Relaxed structures: amorphous SiO2/HfO2 with an oxide layer of 75% Ho and 25% Dy

Each slab has the added oxide between SiO2 below and HfO2 above. Learned potentials melted, quenched and relaxed it. DFT then relaxed only its middle, for up to 12 steps.

A slab (Dy2Hf24Ho6O108Si24), relaxed in r2SCAN:
164
Lattice="10.5 0 0 0 10.5 0 0 0 29" pbc="T T F"
O 8.869 8.301 5.214
O 10.175 5.834 5.335
O 0.759 0.532 5.471
O 0.396 3.266 5.517
O 6.502 7.397 5.461
O 6.655 10.052 5.464
O 6.299 2.237 5.6
O 8.28 4 5.615
O 0.887 8.255 5.776
Si 10.03 7.358 5.902
Si 7.415 8.677 5.858
Si 9.808 4.388 6.01
O 5.803 4.938 6.013
Si 6.811 3.659 6.207
Si 0.844 1.93 6.322
Si 6.358 0.833 6.445
Si 0.954 9.727 6.457
Si 6.037 6.415 6.656
O 2.39 1.992 6.885
O 2.43 9.941 7.125
O 4.859 0.7 7.161
O 7.738 0.859 7.344
O 4.779 7.23 7.298
O 10.222 1.77 7.522
O 9.678 7.114 7.465
O 7.6 8.695 7.501
O 10.159 9.803 7.479
Si 3.263 0.778 7.596
O 9.866 4.404 7.624
O 6.827 3.411 7.804
O 7.197 6.24 7.815
Si 9.21 0.554 7.991
Si 8.287 7.394 8.233
O 2.878 5.903 8.366
O 4.265 3.652 8.622
Si 3.914 7.117 8.641
Si 5.864 2.95 9.046
O 3.157 8.463 9.034
O 1.516 3.854 9.111
O 3.062 0.984 9.186
Si 10.444 4.32 9.151
Si 2.977 4.519 9.231
O 5.516 1.388 9.439
O 8.906 0.736 9.598
O 8.431 7.565 9.797
O 9.65 3.205 10.009
O 10.303 5.73 9.976
O 4.827 6.748 9.967
O 7.065 3.044 10.204
Si 4.197 1.036 10.35
Si 8.468 2.193 10.42
Si 2.746 9.029 10.489
O 1.299 9.626 10.505
O 3.182 5.002 10.813
Si 9.274 6.644 10.889
O 4.002 10.012 11.021
Si 3.915 6.376 11.275
O 4.227 2.09 11.535
O 8.211 5.585 11.528
O 3.009 7.759 11.563
Ho 10.099 9.898 11.7
O 8.546 1.585 11.905
O 9.831 7.763 11.879
O 0.836 1.365 12.541
O 4.636 6.338 12.702
O 6.399 4.022 13.001
Si 7.814 4.93 12.951
O 1.349 9.479 13.269
Dy 5.21 1.87 13.406
Ho 4.221 8.762 13.521
Si 1.772 0.541 13.562
O 8.995 4.081 13.59
O 6.072 10.026 13.643
O 3.379 0.534 13.745
Ho 9.602 2.091 13.751
O 7.297 6.169 13.901
O 8.939 10.217 13.885
Hf 5.292 5.197 14.29
Si 7.44 10.28 14.512
O 0.755 6.506 14.579
O 4.541 3.36 14.842
O 7.197 1.395 14.944
O 0.944 0.882 14.984
O 5.307 7.248 15.111
Dy 0.824 8.561 15.12
O 3.324 5.672 15.221
O 2.983 8.547 15.312
Si 1.703 5.623 15.492
O 7.468 9.212 15.805
O 1.319 4.109 15.854
O 6.712 4.697 15.938
Ho 7.37 6.846 15.919
O 9.448 2.602 16.062
Hf 7.257 2.888 16.455
Hf 3.915 7.309 16.585
Hf 0.282 1.139 16.82
Ho 3.601 3.581 16.9
O 1.734 6.498 16.954
O 0.799 9.67 17.138
O 8.998 6.218 17.339
O 5.572 2.351 17.368
Ho 10.207 4.307 17.431
O 2.131 1.637 17.482
O 8.74 0.476 17.573
O 4.509 5.524 17.552
O 5.873 7.703 17.648
Hf 7.049 9.65 17.79
O 5.203 10.26 17.801
O 8.074 3.174 18.291
O 1.823 4.257 18.432
O 0.011 2.473 18.585
O 3.098 7.969 18.559
Hf 1.619 9.422 18.929
Hf 5.041 1.263 19.047
Hf 1.845 6.22 19.06
O 7.957 8.509 19.061
Hf 8.803 1.586 19.227
O 3.841 2.884 19.169
Hf 5.348 6.445 19.154
Hf 9 6.889 19.231
O 0.421 7.865 19.245
Hf 1.966 2.363 19.356
O 6.982 0.575 19.596
O 0.203 0.264 19.709
O 3.233 0.31 19.679
O 10.453 5.406 19.676
O 7.118 5.75 19.666
O 3.594 5.661 19.86
O 1.792 1.541 21.342
O 5.295 1.536 21.341
O 8.8 1.54 21.345
O 8.803 6.789 21.349
O 1.796 6.792 21.354
O 5.298 6.787 21.35
O 1.799 4.265 21.549
O 5.295 4.26 21.539
O 8.8 4.263 21.544
O 1.8 9.512 21.541
O 5.301 9.51 21.535
O 8.804 9.512 21.539
Hf 0.051 0.131 21.827
Hf 3.55 0.127 21.821
Hf 7.052 0.127 21.825
Hf 0.05 5.381 21.838
Hf 3.548 5.378 21.837
Hf 7.048 5.378 21.83
Hf 1.797 2.789 22.931
Hf 5.296 2.789 22.927
Hf 8.798 2.792 22.931
Hf 1.8 8.045 22.936
Hf 5.301 8.043 22.931
Hf 8.802 8.043 22.932
O 0.048 1.499 23.302
O 3.546 1.496 23.292
O 7.047 1.496 23.297
O 7.053 6.747 23.302
O 0.049 6.751 23.311
O 3.55 6.75 23.308
O 0.047 3.94 23.364
O 3.55 3.938 23.364
O 7.044 3.938 23.354
O 0.051 9.194 23.359
O 3.553 9.193 23.355
O 7.051 9.19 23.353

A slab (Dy2Hf24Ho6O108Si24), relaxed in r2SCAN:
164
Lattice="10.5 0 0 0 10.5 0 0 0 29" pbc="T T F"
O 4.819 0.511 5.306
O 2.461 5.691 5.469
O 5.513 8.206 5.457
O 10.147 10.12 5.546
O 2.208 0.648 5.633
O 5.112 5.533 5.646
O 7.657 6.452 5.611
O 1.726 8.403 5.572
O 7.354 10.024 5.573
O 3.628 3.132 5.66
O 10.402 6.494 5.839
Si 5.764 9.775 5.901
Si 3.611 1.467 5.982
Si 6.106 6.777 6.049
Si 3.704 4.766 6.072
Si 1.471 6.856 6.107
Si 1.202 9.896 6.052
Si 8.765 9.824 6.39
Si 8.962 6.721 6.581
O 8.879 8.307 6.986
O 5.441 9.821 7.508
O 8.666 0.412 7.58
O 3.866 1.414 7.582
O 8.414 3.063 7.727
O 3.632 4.993 7.693
O 1.766 6.825 7.716
O 6.324 6.992 7.655
O 1.096 9.805 7.656
O 8.94 5.704 7.861
Si 5.03 0.634 8.399
O 6.371 1.542 8.45
Si 7.987 1.631 8.377
Si 3.048 6.274 8.537
Si 8.961 4.293 8.658
O 4.09 7.516 8.736
O 0.04 3.918 9.018
Si 5.655 7.337 9.081
Si 0.905 9.421 9.215
O 0.023 8.062 9.367
O 8.462 1.599 9.939
O 7.973 4.382 9.94
O 10.493 0.037 9.971
O 4.605 0.618 9.97
O 6.034 8.634 9.957
O 2.295 9.271 9.954
O 3.084 5.684 10.051
O 6.061 6.113 10.071
O 4.412 3.331 10.595
Si 0.448 4.21 10.605
O 8.654 6.795 10.576
O 0.566 5.836 10.714
Si 10.217 7.196 10.678
Si 9.167 0.364 10.797
O 1.89 3.547 10.821
Si 7.454 5.733 10.796
Si 3.247 4.391 11.024
O 8.061 9.709 10.969
Si 4.694 1.823 11.147
Si 6.704 8.947 11.436
Dy 3.414 9.469 11.673
O 9.999 3.718 11.788
Ho 7.927 2.895 11.922
O 3.373 1.244 11.951
O 6.03 1.834 12.004
O 0.163 8.078 12.004
O 9.415 1.012 12.224
O 7.354 5.072 12.252
O 5.527 9.702 12.269
O 7.038 7.695 12.351
O 3.407 4.857 12.558
O 2.206 7.027 13.439
Si 2.794 1.216 13.549
Si 0.58 7.383 13.476
O 2.381 10.082 13.542
O 1.38 1.942 13.612
O 10.069 6.136 13.591
Ho 7.936 6.494 13.817
Ho 10.445 0.111 13.936
O 8.271 3.02 13.98
Si 2.873 5.552 13.959
Ho 10.488 3.656 14.067
Ho 5.788 0.223 14.368
O 4.045 1.503 14.461
O 0.451 8.526 14.602
O 1.694 4.786 14.683
O 8.337 10.222 14.651
O 4.06 5.91 14.944
O 6.738 5.549 15.228
O 10.3 1.53 15.648
O 6.634 1.672 15.717
Hf 7.509 3.753 15.685
O 4.859 9.325 15.654
O 9.407 4.512 15.799
Dy 2.59 8.615 15.84
Hf 8.436 0.822 16.275
Hf 5.126 5.752 16.675
O 5.733 3.828 16.887
O 4.007 7.487 17.12
O 1.57 7.057 17.173
O 2.035 10.374 17.197
O 1.994 3.311 17.25
Ho 0.495 5.101 17.286
O 7.991 2.71 17.383
O 6.572 7.061 17.452
O 7.228 10.197 17.462
Hf 0.838 1.641 17.554
Hf 5.478 8.891 17.677
Hf 5.898 1.942 17.888
O 4.707 0.288 18.026
O 9.661 0.523 17.967
O 3.963 5.308 18.356
O 9.18 5.462 18.42
O 10.298 3.124 18.534
Hf 2.753 7.048 18.846
O 9.273 8.331 18.898
Hf 2.948 3.669 19.01
Hf 7.897 6.876 19.027
O 4.54 2.615 19.057
Hf 8.486 3.627 19.131
Hf 2.965 10.29 19.079
O 4.162 8.624 19.21
Hf 8.407 10.014 19.161
O 1.853 1.586 19.405
O 7.161 1.746 19.508
O 1.637 5.293 19.458
O 1.695 8.746 19.54
O 6.798 8.718 19.535
O 7 5.087 19.594
O 2.874 3.442 21.165
O 8.126 3.442 21.183
O 2.869 6.94 21.164
O 8.121 6.946 21.182
O 2.875 10.455 21.166
O 8.13 10.452 21.183
O 0.344 3.442 21.369
O 5.6 3.444 21.375
O 0.341 6.941 21.366
O 5.596 6.946 21.369
O 0.347 10.444 21.371
O 5.601 10.447 21.374
Hf 1.457 5.192 21.649
Hf 1.456 8.693 21.647
Hf 1.461 1.694 21.651
Hf 6.716 1.695 21.668
Hf 6.712 5.195 21.665
Hf 6.711 8.695 21.666
Hf 4.121 3.443 22.756
Hf 9.378 3.44 22.766
Hf 4.12 6.943 22.753
Hf 9.375 6.94 22.765
Hf 4.124 10.447 22.754
Hf 9.38 10.442 22.766
O 2.83 1.699 23.127
O 8.084 1.694 23.144
O 2.827 5.195 23.122
O 8.08 5.193 23.139
O 2.827 8.696 23.116
O 8.081 8.695 23.139
O 0.028 1.691 23.186
O 5.27 1.694 23.188
O 0.023 5.191 23.183
O 5.266 5.197 23.183
O 0.023 8.688 23.181
O 5.266 8.694 23.184

A slab (Dy2Hf24Ho6O108Si24), relaxed in r2SCAN:
164
Lattice="10.5 0 0 0 10.5 0 0 0 29" pbc="T T F"
O 3.032 5.545 5.338
O 3.666 2.724 5.414
O 1.016 7.548 5.372
O 8.821 7.913 5.639
O 10.329 9.98 5.563
O 4.324 0.111 5.799
O 6.169 8.656 5.763
O 1.853 0.997 5.945
O 6.963 6.157 6.002
Si 2.386 6.914 6.019
O 3.54 8.05 6
Si 10.304 8.427 6.041
O 9.912 2.078 6.059
Si 3.625 4.202 6.104
Si 3.38 1.358 6.266
Si 7.364 7.682 6.306
Si 4.714 9.126 6.344
Si 0.332 0.782 6.381
O 7.902 3.769 6.491
O 5.187 4.408 6.471
O 10.488 4.592 6.783
Si 6.7 4.818 6.848
Si 9.413 3.357 6.926
O 2.556 3.998 7.327
O 1.871 6.428 7.503
Si 1.29 4.928 7.739
O 10.494 8.426 7.671
O 3.558 1.579 7.873
O 7.48 7.823 7.905
O 4.841 9.188 7.945
O 0.295 0.471 7.985
O 9.469 2.91 8.487
O 6.757 5.049 8.46
Si 10.331 9.633 8.76
O 4.723 3.605 9.087
Si 4.384 2.047 9.159
O 0.653 4.713 9.229
O 8.784 9.691 9.214
O 5.528 0.888 9.319
Si 7.752 8.448 9.346
Si 5.175 9.79 9.392
Si 5.698 4.788 9.698
Si 10.299 3.414 9.804
O 6.444 9.051 10.032
O 0.675 9.358 10.1
O 8.301 7.282 10.315
O 4.871 5.931 10.409
O 3.944 9.442 10.371
O 3.519 1.889 10.511
O 0.953 2.8 10.782
O 9.082 3.248 10.867
O 6.635 4.115 10.86
Si 7.981 4.027 11.705
Si 0.634 9.07 11.688
Si 8.68 6.979 11.849
Si 3.675 9.267 11.953
Si 3.74 1.777 12.071
O 2.316 4.841 12.123
O 8.751 5.404 12.068
O 10.139 7.771 12.092
O 2.147 8.71 12.108
Si 1.467 3.503 12.191
Ho 4.053 6.048 12.509
O 3.87 0.26 12.588
O 0.041 10.227 12.623
O 2.417 2.297 12.827
O 4.91 2.673 12.772
O 4.529 8.229 12.81
O 7.753 7.502 13.043
O 7.522 3.281 13.094
O 0.294 3.625 13.301
Si 5.994 3.564 13.668
O 5.769 5.157 13.672
O 8.088 0.427 13.788
Ho 10.035 1.621 13.882
Ho 8.998 9.086 13.855
O 2.943 6.549 14.385
Dy 1.237 5.235 14.927
O 1.532 1.05 14.987
Ho 3.648 1.796 15.072
O 5.782 2.932 15.149
Ho 4.053 8.323 15.104
O 4.96 0.081 15.172
Dy 7.493 6.259 15.228
Ho 6.947 0.99 15.479
O 9.018 2.22 15.59
O 2.414 3.604 15.573
O 10.013 10.057 15.562
O 9.373 4.999 15.687
O 8.811 7.876 15.679
O 2.048 9.068 15.873
Si 1.06 10.351 15.9
O 6.018 7.778 15.966
Hf 9.043 3.534 16.999
O 1.265 5.439 17.178
O 4.028 2.231 17.256
O 7.196 4.957 17.272
Hf 9.192 8.981 17.344
O 7.388 10.182 17.263
O 7.261 2.325 17.355
O 3.855 7.593 17.411
O 0.925 0.076 17.515
O 4.091 4.816 17.527
O 0.395 2.893 17.597
Hf 2.324 3.635 17.599
O 4.072 9.985 17.679
Hf 5.653 3.518 17.788
Hf 5.783 8.718 17.806
O 0.287 7.942 18.018
Hf 2.291 8.822 18.032
O 7.864 7.794 18.224
Hf 0.669 6.149 18.936
Hf 3.973 0.963 19.023
Hf 7.488 0.996 18.989
Hf 7.408 6.049 19.015
Hf 3.963 6.195 18.976
Hf 0.363 1.342 19.066
O 2.282 2.139 19.122
O 9.072 2.278 19.169
O 9.303 5.253 19.239
O 5.678 7.268 19.191
O 9.288 10.21 19.236
O 5.678 2.123 19.271
O 2.311 7.342 19.407
O 2.25 4.811 19.458
O 5.79 4.761 19.471
O 5.897 10.068 19.475
O 2.325 10.108 19.562
O 0.526 0.759 21.125
O 4.033 0.761 21.119
O 7.536 0.755 21.128
O 0.522 6.007 21.125
O 4.032 6.006 21.121
O 7.528 6.006 21.125
O 0.527 3.482 21.313
O 4.029 3.485 21.314
O 7.527 3.478 21.314
O 0.531 8.735 21.316
O 4.035 8.736 21.305
O 7.537 8.731 21.316
Hf 2.277 4.603 21.607
Hf 5.781 4.603 21.608
Hf 9.276 4.601 21.607
Hf 2.284 9.854 21.603
Hf 5.787 9.854 21.603
Hf 9.284 9.854 21.614
Hf 0.529 2.018 22.706
Hf 4.031 2.019 22.703
Hf 7.529 2.017 22.709
Hf 0.528 7.268 22.705
Hf 4.03 7.271 22.698
Hf 7.53 7.266 22.706
O 2.285 0.73 23.07
O 5.781 0.73 23.072
O 9.284 0.729 23.085
O 2.278 3.171 23.134
O 5.779 3.171 23.138
O 9.277 3.17 23.134
O 2.278 5.982 23.071
O 5.781 5.98 23.077
O 9.278 5.977 23.077
O 2.284 8.421 23.128
O 5.779 8.422 23.128
O 9.281 8.419 23.141

A slab (Dy2Hf24Ho6O108Si24), relaxed in r2SCAN:
164
Lattice="10.5 0 0 0 10.5 0 0 0 29" pbc="T T F"
O 9.397 2.346 5.133
O 8.346 4.826 5.139
O 0.727 4.237 5.166
Si 9.644 3.925 5.534
O 1.41 1.772 5.602
O 10.32 10.194 5.623
O 6.551 6.678 5.746
O 3.377 3.662 5.81
Si 10.37 1.303 5.918
Si 1.814 3.294 6.013
O 2.364 9.515 6.127
Si 7.235 5.285 6.256
O 6.019 4.172 6.401
O 4.699 8.564 6.351
Si 0.819 9.331 6.578
O 4.219 6.012 6.671
Si 5.361 7.169 6.738
Si 4.443 4.417 6.794
O 0.429 7.787 6.907
O 9.6 4.135 7.121
Si 3.451 9.07 7.255
O 9.992 1.498 7.5
O 1.483 3.366 7.611
O 7.773 5.666 7.766
O 2.749 7.837 8.093
O 0.869 9.965 8.078
Si 0.24 4.218 8.24
O 4.112 3.984 8.318
Si 1.226 7.245 8.255
O 5.928 7.349 8.266
O 4.053 10.207 8.258
O 0.948 5.666 8.351
Si 10.428 0.563 8.753
Si 7.157 6.587 8.951
O 9.197 10.092 9.168
O 8.369 7.538 9.296
O 0.404 7.937 9.572
O 10.268 3.717 9.685
Si 9.425 8.604 9.802
Si 4.744 9.721 9.835
Si 3.715 4.053 9.88
O 0.632 1.311 9.968
O 4.313 8.179 10.036
O 3.639 5.654 10.217
O 2.284 3.404 10.268
O 6.31 6.122 10.274
O 6.383 9.651 10.273
Si 0.819 2.81 10.55
Si 4.794 6.747 10.605
O 4.786 3.312 10.836
O 4.091 0.145 10.966
O 8.946 8.981 11.339
Si 7.353 9.597 11.626
O 7.521 0.638 12.125
O 0.458 2.838 12.093
O 4.722 6.918 12.182
O 0.627 6.63 12.322
O 1.858 10.364 12.33
Si 3.391 0.273 12.465
Si 4.638 3.111 12.469
O 8.327 5.998 12.648
O 3.655 1.865 12.826
O 6.922 8.67 12.873
Ho 0.455 8.892 12.896
O 6.14 2.768 13.034
O 4.122 4.459 13.143
Si 9.812 6.155 13.205
Ho 2.842 6.256 13.181
Si 7.349 1.724 13.326
O 8.716 2.58 13.472
Si 10.218 3.129 13.489
Ho 6.412 6.499 13.518
O 4.079 9.935 13.676
O 10.287 4.695 13.824
O 9.748 10.169 14.077
O 1.991 8.091 14.304
O 9.836 7.302 14.392
O 7 0.99 14.728
O 0.621 2.443 14.685
O 4.416 7.013 14.723
Ho 7.915 9.365 14.856
O 2.302 5.357 15.159
Hf 3.627 8.853 15.344
O 7.186 7.396 15.432
O 6.161 5.084 15.745
Dy 0.165 0.501 15.857
Hf 1.687 3.541 16.029
Ho 0.882 6.898 15.963
Ho 5.36 1.781 16.128
O 3.78 3.408 16.054
Hf 4.122 5.524 16.225
O 2.13 10.079 16.26
O 5.043 10.092 16.35
O 0.215 4.754 16.625
Si 6.749 6.368 16.599
O 9.132 9.552 16.618
O 2.945 7.396 16.904
O 1.612 2.087 17.395
O 5.391 6.863 17.358
O 9.756 1.378 17.652
O 6.943 1.188 17.808
O 7.855 6.142 17.774
O 0.044 7.034 17.926
O 4.103 1.393 17.994
Hf 2.364 0.213 18.191
O 3.445 5.153 18.159
Hf 9.84 5.139 18.424
O 6.875 8.997 18.416
Hf 8.633 10.318 18.357
Hf 5.378 10.288 18.461
O 3.695 9.238 18.832
O 0.694 9.755 18.75
Hf 3.726 7.059 18.92
O 8.771 3.542 19.019
O 5.62 3.625 19.162
O 0.853 4.081 19.202
Hf 0.09 2.26 19.325
Dy 3.535 3.201 19.324
Hf 7.092 2.492 19.512
Hf 7.386 7.368 19.493
Hf 0.279 8.026 19.602
O 8.913 8.818 19.707
O 1.945 1.405 19.883
O 2.002 6.867 19.932
O 8.916 1.129 20.013
O 9.133 6.329 20.021
O 5.507 6.71 19.963
O 5.717 0.94 20.054
O 0.241 2.447 21.63
O 3.748 2.443 21.628
O 7.248 2.445 21.629
O 0.24 7.699 21.642
O 3.747 7.695 21.64
O 7.248 7.697 21.642
O 0.25 5.172 21.836
O 3.75 5.17 21.832
O 7.251 5.17 21.834
O 0.248 10.419 21.829
O 3.749 10.417 21.826
O 7.25 10.417 21.829
Hf 1.999 1.033 22.111
Hf 5.501 1.032 22.111
Hf 8.998 1.035 22.114
Hf 1.999 6.285 22.125
Hf 5.501 6.284 22.125
Hf 8.999 6.288 22.129
Hf 0.249 3.696 23.217
Hf 3.75 3.695 23.214
Hf 7.25 3.694 23.217
Hf 7.249 8.95 23.223
Hf 0.248 8.952 23.224
Hf 3.749 8.95 23.221
O 1.998 2.402 23.582
O 5.499 2.401 23.583
O 8.998 2.402 23.589
O 2.003 4.842 23.648
O 5.5 4.841 23.647
O 9.001 4.843 23.649
O 1.996 7.656 23.596
O 5.498 7.655 23.597
O 8.996 7.656 23.604
O 2 10.097 23.642
O 5.498 10.097 23.643
O 8.999 10.099 23.645

A slab (Dy2Hf24Ho6O108Si24), relaxed in r2SCAN:
164
Lattice="10.5 0 0 0 10.5 0 0 0 29" pbc="T T F"
O 9.19 0.723 5.118
O 6.332 1.3 5.097
O 3.861 0.31 5.261
O 1.359 10.039 5.344
O 3.289 8.157 5.524
O 3.444 5.372 5.677
Si 7.74 1.018 5.871
Si 2.856 9.693 5.906
Si 10.483 0.13 5.989
Si 4.929 1.329 5.951
O 4.402 2.863 6.031
Si 3.821 6.833 6.303
O 5.456 6.79 6.32
Si 3.469 4.04 6.626
O 7.414 4.981 6.59
O 1.947 3.514 6.676
O 8.003 7.577 6.686
O 7.447 10.14 6.653
O 9.841 3.925 6.824
O 0.426 1.409 6.859
O 7.867 2.301 6.858
O 9.927 9.384 6.862
Si 6.879 6.454 7.015
Si 0.567 2.962 7.25
Si 8.284 3.799 7.286
Si 8.409 9.022 7.291
O 5.157 0.792 7.484
O 3.045 9.826 7.537
O 3.082 6.84 7.781
O 3.98 4.497 8.131
O 5.314 8.679 8.305
Si 4.472 10.071 8.31
O 6.716 6.516 8.634
O 0.556 2.949 8.868
O 8.104 3.951 8.878
O 8.279 9.181 8.883
Si 3.48 5.803 8.958
O 10.487 0.252 9.409
Si 5.78 7.594 9.428
O 4.174 10.496 9.827
Si 0.597 1.706 9.937
O 4.52 6.652 9.881
O 2.356 5.277 9.999
Si 9.441 9.616 9.96
O 2.126 1.563 10.396
Si 7.479 3.826 10.36
O 5.918 4.396 10.514
O 10.176 8.266 10.493
O 6.358 8.346 10.727
O 7.398 2.209 10.813
Si 3.334 0.673 11.05
O 10.094 2.071 11.181
O 8.667 10.357 11.194
O 8.419 4.505 11.419
Si 8.652 1.455 11.564
Si 2.286 5.475 11.595
Si 5.451 5.078 11.926
O 1.605 6.933 11.869
O 2.591 9.977 11.874
O 4.285 1.5 12.014
Si 0.157 7.725 11.963
O 3.851 5.492 12.204
O 6.355 6.394 12.315
Si 6.195 8.067 12.345
O 1.534 4.28 12.391
O 9.636 6.912 12.834
O 0.322 9.144 12.818
O 4.77 8.371 12.943
O 8.245 1.407 13.132
Dy 6 2.003 13.143
O 5.936 4.107 13.093
Ho 8.268 5.393 13.303
O 7.372 8.653 13.268
Si 1.798 9.788 13.251
O 1.369 0.627 14.016
Si 1.12 4.316 13.983
Ho 8.85 9.933 14.038
O 10.026 4.246 14.19
Ho 3.744 6.974 14.199
O 2.398 8.675 14.252
O 1.845 5.644 14.582
O 1.751 3.238 15.083
O 5.979 2.37 15.203
O 7.692 4.947 15.34
O 5.473 6.68 15.453
O 9.964 9.336 15.821
Hf 1.254 1.384 15.887
O 7.511 10.368 15.859
Ho 1.283 8.176 16.101
O 9.847 1.623 16.203
Dy 9.281 3.846 16.279
O 2.957 6.76 16.425
O 5.041 10.263 16.417
Hf 6.109 5.082 16.585
Ho 6.25 8.412 16.617
Hf 2.398 4.903 16.673
O 2.155 10.152 16.677
Hf 6.256 1.362 16.777
O 4.231 4.012 16.879
O 0.431 4.93 17.227
O 7.26 3.513 17.446
Hf 8.949 10.299 17.383
O 7.064 6.535 17.54
O 1.739 2.246 17.65
Hf 3.706 10.273 17.943
O 4.664 1.583 18.146
O 0.79 7.637 18.106
O 7.953 8.767 18.132
O 7.802 1.26 18.233
O 4.513 8.436 18.175
O 2.701 5.17 18.794
O 5.294 5.218 18.826
O 10.381 10.486 18.814
Hf 4.251 3.447 18.981
O 8.765 5.096 19.218
Hf 7.895 3.124 19.328
Ho 0.54 5.723 19.326
Hf 7.864 6.995 19.331
Hf 1.081 1.626 19.43
Hf 4.283 6.828 19.436
O 2.328 10.417 19.473
Hf 0.905 8.9 19.58
O 9.825 2.62 19.89
O 2.655 2.732 20.045
O 6.046 2.953 19.994
O 9.711 7.706 20.042
O 6.099 7.566 20.051
O 2.52 7.708 20.056
O 0.874 1.207 21.644
O 4.37 1.208 21.646
O 7.873 1.208 21.645
O 0.874 6.458 21.648
O 4.371 6.457 21.649
O 7.87 6.459 21.649
O 0.871 3.729 21.837
O 4.372 3.73 21.842
O 7.872 3.73 21.84
O 0.872 8.979 21.84
O 4.375 8.982 21.838
O 7.871 8.979 21.843
Hf 2.621 2.612 22.13
Hf 6.121 2.613 22.13
Hf 9.622 2.612 22.129
Hf 2.623 7.862 22.133
Hf 6.12 7.861 22.135
Hf 9.622 7.862 22.134
Hf 0.872 5.195 23.227
Hf 4.371 5.196 23.231
Hf 7.872 5.196 23.229
Hf 0.873 10.447 23.226
Hf 4.373 10.447 23.227
Hf 7.872 10.445 23.228
O 2.62 1.236 23.602
O 6.123 1.23 23.597
O 9.622 1.232 23.598
O 2.622 6.486 23.605
O 6.119 6.481 23.605
O 9.622 6.483 23.603
O 2.619 4.044 23.656
O 6.123 4.04 23.659
O 9.622 4.042 23.657
O 2.623 9.296 23.655
O 6.121 9.29 23.664
O 9.623 9.292 23.66

A slab (Dy2Hf24Ho6O108Si24), relaxed in r2SCAN:
164
Lattice="10.5 0 0 0 10.5 0 0 0 29" pbc="T T F"
O 3.067 4.83 5.18
O 4.667 7.1 5.248
O 5.625 4.54 5.299
O 2.52 8.545 5.375
O 5.421 1.825 5.56
O 1.335 2.779 5.589
O 0.708 10.421 5.632
Si 4.436 5.567 5.694
O 0.04 7.7 5.709
O 4.965 9.688 5.692
O 9.241 5.176 5.82
Si 4.02 8.399 5.984
O 3.071 0.876 6.081
O 7.597 3.036 6.059
Si 1.106 8.886 6.092
Si 1.522 1.25 6.195
Si 5.995 3.208 6.164
Si 2.011 4.146 6.222
Si 4.64 0.647 6.326
Si 10.241 6.297 6.487
O 1.077 5.396 6.676
Si 8.636 4.002 6.789
O 4.352 5.691 7.314
O 9.753 3.099 7.53
O 2.792 3.655 7.575
O 3.855 8.33 7.614
O 1.115 1.322 7.74
O 5.402 3.393 7.689
O 1.316 8.785 7.719
O 5.012 0.699 7.91
O 7.817 4.798 7.946
O 9.558 6.74 7.907
Si 4.153 4.334 8.173
Si 10.461 2.067 8.548
Si 2.661 8.774 8.636
Si 8.626 5.834 8.875
O 9.499 0.935 9.157
Si 4.66 0.281 9.428
O 3.162 10.117 9.372
O 3.635 4.682 9.645
O 9.867 5.212 9.738
O 0.684 2.868 9.77
O 7.483 6.476 9.858
O 2.228 7.751 9.858
Dy 1.474 5.326 10.222
O 5.693 9.786 10.178
O 4.625 1.577 10.393
O 0.148 9.298 10.37
Si 9.644 0.05 10.513
O 8.194 9.991 10.782
Si 1.273 8.384 11.098
Si 0.837 2.337 11.3
Si 6.764 9.552 11.386
O 2.357 1.933 11.485
Si 7.08 6.444 11.457
O 10.265 1.161 11.595
O 0.784 7.001 11.748
Si 3.91 1.799 11.83
O 5.694 5.553 11.763
O 6.67 7.999 11.829
O 0.729 3.745 12.121
O 2.033 9.416 12.054
O 2.961 5.016 12.218
O 4.824 3.077 12.429
O 8.284 5.95 12.355
Si 4.576 4.76 12.603
O 3.998 0.518 12.816
O 6.662 10.412 12.771
Si 1.875 4.257 13.246
Si 3.156 9.646 13.21
O 4.041 8.327 13.286
O 9.019 8.661 13.416
Ho 9.874 6.763 13.481
Ho 6.648 2.079 13.801
O 2.618 3.106 14.016
O 4.593 5.117 14.197
O 0.972 5.218 14.16
O 7.494 3.957 14.387
Hf 7.505 9.228 14.411
O 2.361 9.883 14.624
O 8.04 0.701 14.863
O 6.798 6.711 14.862
Ho 4.711 7.321 14.98
O 5.218 1.935 15.287
Si 7.375 5.259 15.362
O 5.672 9.245 15.422
O 0.213 7.764 15.533
O 8.957 5.743 15.7
Ho 3.929 3.615 15.812
Ho 0.06 4.11 15.837
Hf 1.667 8.921 16.202
O 2.917 7.355 16.34
O 8.495 9.032 16.289
O 1.913 3.418 16.48
Hf 8.893 0.578 16.63
O 10.018 2.192 16.629
Ho 5.197 0.364 16.717
O 6.655 4.647 16.73
Hf 9.423 7.364 17.109
O 0.273 10.305 17.308
O 3.145 10.113 17.365
O 7.184 0.991 17.565
Dy 1.715 1.594 17.583
O 0.279 5.421 17.643
O 3.887 2.192 17.799
O 3.714 4.976 17.834
O 7.563 6.75 17.86
Hf 2.279 6.449 18.124
O 0.759 7.982 18.094
O 5.622 8.923 18.582
Hf 7.177 4.853 18.711
O 8.585 3.276 18.938
O 8.929 8.45 19.032
O 5.843 3.336 19.248
Hf 3.696 3.591 19.2
O 3.145 7.808 19.204
O 1.642 2.955 19.263
Hf 0.02 4.286 19.331
Hf 0.037 9.61 19.292
Hf 3.789 9.594 19.263
Hf 7.181 1.759 19.382
Hf 6.994 7.85 19.415
O 1.906 0.087 19.698
O 9.046 0.553 19.707
O 5.895 6.089 19.748
O 5.467 0.646 19.809
O 1.813 5.453 19.809
O 8.976 5.621 19.794
O 0.239 4.338 21.395
O 3.736 4.336 21.396
O 7.236 4.337 21.394
O 0.237 9.588 21.393
O 3.736 9.586 21.394
O 7.237 9.587 21.391
O 0.239 1.615 21.587
O 3.738 1.614 21.588
O 7.237 1.614 21.587
O 0.238 6.865 21.588
O 3.738 6.863 21.591
O 7.239 6.864 21.587
Hf 1.987 0.501 21.878
Hf 5.487 0.501 21.877
Hf 8.988 0.502 21.876
Hf 1.987 5.75 21.88
Hf 5.487 5.75 21.879
Hf 8.988 5.751 21.878
Hf 0.238 3.086 22.977
Hf 3.738 3.086 22.979
Hf 7.238 3.086 22.978
Hf 0.238 8.338 22.978
Hf 3.739 8.336 22.978
Hf 7.238 8.337 22.975
O 8.986 9.631 23.349
O 1.989 1.939 23.402
O 5.488 1.941 23.402
O 8.987 1.939 23.401
O 1.985 4.381 23.354
O 5.487 4.382 23.354
O 8.987 4.38 23.351
O 1.988 7.19 23.404
O 5.489 7.192 23.401
O 8.988 7.19 23.403
O 1.986 9.632 23.352
O 5.488 9.632 23.351
